Relaxed surfaces of Nb5Ge3 (I4/mcm)

Miller indices refer to the conventional cell with roughly a = 10.2 Å, c = 5.2 Å. A slab's termination, or an adsorbate's site, needn't be the most stable one. Unless it was free, the lattice is the bulk crystal's, which may come from another functional.

A (101) slab (12 Ge and 20 Nb atoms), relaxed in RPBE:
32
Lattice="7.7139 0 0 0.8746 7.6641 0 0 0 23.3512" pbc="T T F"
Nb 3.792 0.24 7.843
Ge 1.274 1.147 7.894
Ge 0.599 5.032 7.955
Nb 5.659 5.224 8.178
Nb 2.781 3.376 8.31
Ge 5.284 2.349 8.457
Nb 7.441 7.524 8.524
Nb 2.746 6.274 9.083
Nb 7.645 2.902 9.596
Nb 2.901 1.539 10.328
Ge 5.122 6.816 10.302
Nb 4.702 4.178 10.421
Ge 0.505 0.394 10.516
Nb 7.598 5.727 10.657
Ge 2.019 4.068 11.005
Nb 5.725 1.257 11.205
Nb 2.863 6.407 12.146
Ge 6.57 3.596 12.347
Nb 0.99 1.937 12.694
Ge 8.083 7.27 12.835
Nb 3.886 3.486 12.93
Ge 3.466 0.849 13.049
Nb 5.688 6.125 13.024
Nb 0.944 4.762 13.756
Nb 5.843 1.39 14.268
Nb 1.147 0.141 14.827
Ge 3.305 5.315 14.894
Nb 5.808 4.288 15.042
Nb 2.93 2.44 15.174
Ge 7.989 2.632 15.396
Ge 7.314 6.518 15.457
Nb 4.797 7.424 15.508

A (101) slab with H added as an adsorbate (12 Ge, 1 H and 20 Nb atoms), relaxed in RPBE with the first 18 atoms held:
33
Lattice="7.7139 0 0 0.8746 7.6641 0 0 0 23.3512" pbc="T T F"
Nb 3.792 0.24 6.593
Ge 1.274 1.147 6.644
Ge 0.599 5.032 6.705
Nb 5.659 5.224 6.928
Nb 2.781 3.376 7.06
Ge 5.284 2.349 7.207
Nb 7.441 7.524 7.274
Nb 2.746 6.274 7.833
Nb 7.645 2.902 8.346
Nb 2.901 1.539 9.078
Ge 5.122 6.816 9.052
Nb 4.702 4.178 9.171
Ge 0.505 0.394 9.266
Nb 7.598 5.727 9.407
Ge 2.019 4.068 9.755
Nb 5.725 1.257 9.955
Nb 2.863 6.407 10.896
Ge 6.57 3.596 11.097
Nb 0.987 1.936 11.443
Ge 8.078 7.27 11.577
Nb 3.89 3.478 11.675
Ge 3.465 0.853 11.831
Nb 5.678 6.115 11.774
Nb 0.962 4.756 12.49
Nb 5.859 1.38 13.031
Nb 1.137 0.158 13.577
Ge 3.304 5.319 13.639
Nb 5.789 4.287 13.792
Nb 2.919 2.476 13.974
Ge 7.977 2.659 14.128
Ge 7.344 6.503 14.201
Nb 4.853 7.379 14.271
H 2.497 0.806 15.01

A (101) slab with H added as an adsorbate (12 Ge, 1 H and 20 Nb atoms), relaxed in RPBE with the first 18 atoms held:
33
Lattice="7.7139 0 0 0.8746 7.6641 0 0 0 23.3512" pbc="T T F"
Nb 3.792 0.24 6.593
Ge 1.274 1.147 6.644
Ge 0.599 5.032 6.705
Nb 5.659 5.224 6.928
Nb 2.781 3.376 7.06
Ge 5.284 2.349 7.207
Nb 7.441 7.524 7.274
Nb 2.746 6.274 7.833
Nb 7.645 2.902 8.346
Nb 2.901 1.539 9.078
Ge 5.122 6.816 9.052
Nb 4.702 4.178 9.171
Ge 0.505 0.394 9.266
Nb 7.598 5.727 9.407
Ge 2.019 4.068 9.755
Nb 5.725 1.257 9.955
Nb 2.863 6.407 10.896
Ge 6.57 3.596 11.097
Nb 0.985 1.936 11.444
Ge 8.072 7.27 11.578
Nb 3.892 3.476 11.685
Ge 3.45 0.84 11.845
Nb 5.672 6.111 11.767
Nb 0.964 4.767 12.496
Nb 5.843 1.384 13.011
Nb 1.139 0.132 13.561
Ge 3.358 5.346 13.614
Nb 5.841 4.302 13.785
Nb 2.916 2.447 13.997
Ge 7.981 2.624 14.137
Ge 7.314 6.52 14.18
Nb 4.82 7.479 14.369
H 3.723 1.407 15.428

A (101) slab with N added as an adsorbate (12 Ge, 1 N and 20 Nb atoms), relaxed in RPBE with the first 18 atoms held:
33
Lattice="7.7139 0 0 0.8746 7.6641 0 0 0 23.3512" pbc="T T F"
Nb 3.792 0.24 6.593
Ge 1.274 1.147 6.644
Ge 0.599 5.032 6.705
Nb 5.659 5.224 6.928
Nb 2.781 3.376 7.06
Ge 5.284 2.349 7.207
Nb 7.441 7.524 7.274
Nb 2.746 6.274 7.833
Nb 7.645 2.902 8.346
Nb 2.901 1.539 9.078
Ge 5.122 6.816 9.052
Nb 4.702 4.178 9.171
Ge 0.505 0.394 9.266
Nb 7.598 5.727 9.407
Ge 2.019 4.068 9.755
Nb 5.725 1.257 9.955
Nb 2.863 6.407 10.896
Ge 6.57 3.596 11.097
Nb 1.001 1.939 11.467
Ge 8.098 7.295 11.61
Nb 3.889 3.468 11.658
Nb 5.704 6.102 11.737
Ge 3.478 0.837 11.8
Nb 0.93 4.762 12.445
Nb 5.821 1.394 13.025
Ge 3.25 5.293 13.592
Nb 1.06 0.141 13.766
Nb 5.715 4.243 13.761
Nb 2.887 2.473 13.993
Ge 7.911 2.726 14.062
Ge 7.294 6.487 14.204
Nb 4.776 7.303 14.245
N 2.535 0.809 15.052

A (101) slab with N added as an adsorbate (12 Ge, 1 N and 20 Nb atoms), relaxed in RPBE with the first 18 atoms held:
33
Lattice="7.7139 0 0 0.8746 7.6641 0 0 0 23.3512" pbc="T T F"
Nb 3.792 0.24 6.593
Ge 1.274 1.147 6.644
Ge 0.599 5.032 6.705
Nb 5.659 5.224 6.928
Nb 2.781 3.376 7.06
Ge 5.284 2.349 7.207
Nb 7.441 7.524 7.274
Nb 2.746 6.274 7.833
Nb 7.645 2.902 8.346
Nb 2.901 1.539 9.078
Ge 5.122 6.816 9.052
Nb 4.702 4.178 9.171
Ge 0.505 0.394 9.266
Nb 7.598 5.727 9.407
Ge 2.019 4.068 9.755
Nb 5.725 1.257 9.955
Nb 2.863 6.407 10.896
Ge 6.57 3.596 11.097
Nb 0.983 1.941 11.445
Nb 3.885 3.482 11.648
Ge 8.071 7.286 11.601
Nb 5.681 6.091 11.76
Ge 3.452 0.829 11.858
Nb 0.934 4.772 12.483
Nb 5.852 1.403 13.088
Nb 1.155 0.146 13.593
Ge 3.332 5.34 13.614
Nb 5.828 4.262 13.809
Nb 2.945 2.519 13.981
Ge 8.011 2.639 14.151
Ge 7.345 6.46 14.205
Nb 4.868 7.424 14.413
N 4.454 1.603 14.862
